Relaxed structures: β-In0.25Ga1.75O3/β-Al1.5Ga0.5O3 on β-Al1.25In0.25Ga0.5O3(010)

Each layer is strained to the substrate's lattice, and an alloy is one ordered cell. In a superlattice, the layers' middles were held while the interfaces relaxed.

Bulk beta-In0.25Ga1.75O3, strained in its (010) plane (In0.25Ga1.75O3), relaxed in r2SCAN:
{"group": "Pm", "cell": {"a": 5.743, "b": 3.132, "c": 12.157, "beta": 103.47}, "sites": [["Ga", "1a", 0.2016, 0, 0.9089], ["Ga", "1a", 0.3192, 0, 0.6641], ["Ga", "1a", 0.7834, 0, 0.0824], ["Ga", "1b", 0.2167, 0.5, 0.4187], ["Ga", "1b", 0.2961, 0.5, 0.1523], ["Ga", "1b", 0.6866, 0.5, 0.841], ["Ga", "1b", 0.8056, 0.5, 0.6012], ["In", "1a", 0.6877, 0, 0.3411], ["O", "1a", 0.0982, 0, 0.1564], ["O", "1a", 0.2661, 0, 0.5013], ["O", "1a", 0.4397, 0, 0.8291], ["O", "1a", 0.5438, 0, 0.1602], ["O", "1a", 0.7596, 0, 0.5193], ["O", "1a", 0.8877, 0, 0.8323], ["O", "1b", 0.121, 0.5, 0.6706], ["O", "1b", 0.2448, 0.5, 0.9906], ["O", "1b", 0.4203, 0.5, 0.322], ["O", "1b", 0.563, 0.5, 0.6768], ["O", "1b", 0.7409, 0.5, 0.0006], ["O", "1b", 0.9178, 0.5, 0.3314]]}

A superlattice of the two layers (21 Al, 32 Ga, 3 In and 84 O atoms), relaxed in r2SCAN:
140
Lattice="5.743 0 0 -2.8324 11.8224 0 0 0 21.1332" pbc="T T T"
O 0.155 1.823 0
O 4.254 0.056 1.421
Al 1.38 1.837 1.44
O 1.583 3.798 1.435
Ga 0.001 4.826 1.427
Ga 2.887 6.957 1.416
O 4.115 3.98 1.453
O -1.251 7.854 1.476
O 1.339 8.018 1.485
Al 1.53 9.984 1.453
O -1.333 11.788 1.477
Al 4.324 1.053 2.887
O 0.177 1.85 2.898
O 2.774 2.023 2.899
Al 2.94 3.987 2.91
O 0.074 5.934 2.89
O 2.824 5.872 2.896
Al -0.027 7.825 2.905
O 0.139 9.801 2.896
O 2.729 9.988 2.902
Al -1.411 10.758 2.904
O 4.25 0.07 4.359
Al 1.377 1.822 4.359
O 1.583 3.794 4.359
O 4.128 3.956 4.359
Ga 0.005 4.833 4.359
Ga 2.905 6.989 4.359
O -1.217 7.867 4.359
O 1.328 8.028 4.359
Al 1.533 10 4.359
O -1.339 11.753 4.359
Al 4.322 1.065 5.811
O 0.179 1.845 5.811
O 2.767 2.019 5.811
Al 2.938 3.986 5.811
O 0.077 5.947 5.811
O 2.833 5.875 5.811
Al -0.027 7.836 5.811
O 0.143 9.804 5.811
O 2.731 9.978 5.811
Al -1.411 10.758 5.811
O 4.131 3.983 7.238
O 4.242 0.053 7.26
Al 1.379 1.811 7.26
O 1.586 3.804 7.256
Ga 0.011 4.847 7.276
Ga 2.906 6.981 7.281
O -1.218 7.866 7.268
O 1.33 8.028 7.261
Al 1.534 9.993 7.264
O -1.343 11.737 7.277
Al 4.3 1.034 8.722
O 0.142 1.823 8.672
O 2.784 2.019 8.682
Al 2.949 3.989 8.674
O 0.099 5.983 8.724
Al -0.021 7.853 8.718
O 0.14 9.795 8.724
O 2.724 9.951 8.73
Al -1.421 10.726 8.725
O 2.847 5.897 8.769
O 4.235 3.937 10.022
O 1.557 3.821 10.08
O 4.25 0.01 10.169
Ga 1.312 1.807 10.204
Ga 0.035 4.89 10.186
Ga 2.908 7.053 10.21
O -1.211 7.89 10.173
O 1.333 8.041 10.16
Al 1.529 9.965 10.195
O -1.367 11.708 10.184
Ga 4.277 0.961 11.739
O 0.119 1.876 11.742
In 3 4.03 11.7
O 0.087 5.893 11.741
Ga -0.049 7.836 11.729
O 0.188 9.803 11.689
O 2.702 9.881 11.692
Ga -1.422 10.733 11.739
O 2.68 1.896 11.752
O 2.874 6.125 11.786
O 4.251 0.003 13.307
Ga 1.276 1.805 13.307
O 1.513 3.803 13.29
O 4.329 3.91 13.29
Ga 0.063 4.934 13.312
Ga 2.927 7.116 13.321
O -1.205 7.948 13.297
O 1.315 8.007 13.295
Ga 1.565 9.942 13.29
O -1.404 11.706 13.3
Ga 4.266 0.974 14.869
O 0.121 1.849 14.869
O 2.669 1.894 14.869
In 2.983 4.033 14.869
O 0.108 5.926 14.869
O 2.892 6.139 14.869
Ga -0.048 7.851 14.869
O 0.177 9.802 14.869
O 2.741 9.839 14.869
Ga -1.416 10.745 14.869
O 4.254 0.007 16.435
Ga 1.269 1.801 16.435
O 1.502 3.806 16.435
O 4.332 3.918 16.435
Ga 0.059 4.95 16.435
Ga 2.924 7.108 16.435
O -1.205 7.928 16.435
O 1.316 8.001 16.435
Ga 1.561 9.943 16.435
O -1.4 11.711 16.435
Ga 4.281 0.97 18.009
O 0.12 1.892 18.012
O 2.677 1.896 17.995
In 3.003 4.012 18.044
O 0.073 5.875 18.028
O 2.865 6.1 17.964
Ga -0.052 7.825 18.014
O 0.177 9.793 18.016
O 2.731 9.874 18.004
Ga -1.408 10.744 17.995
O -1.251 7.897 19.549
O -1.37 11.738 19.54
O 4.261 0.069 19.612
Ga 1.3 1.827 19.574
Ga 0.026 4.861 19.584
Ga 2.9 7.004 19.558
O 1.326 7.985 19.555
Ga 1.562 9.964 19.567
O 1.561 3.811 19.693
O 4.214 3.928 19.753
O 2.844 5.894 21.036
Al 4.303 1.05 21.091
O 2.784 2.025 21.13
Al 2.949 3.98 21.13
O 0.087 5.909 21.076
Ga -0.058 7.825 21.087
O 0.183 9.8 21.121
O 2.72 9.889 21.126
Ga -1.416 10.76 21.091
